Relaxed crystal structures

MgF2 (P42/mnm), relaxed in r2SCAN+rVV10:
{"group": "P4_2/mnm", "cell": {"a": 4.606, "c": 3.038}, "sites": [["Mg", "2a", 0, 0, 0], ["F", "4f", 0.3028, 0.3028, 0]]}
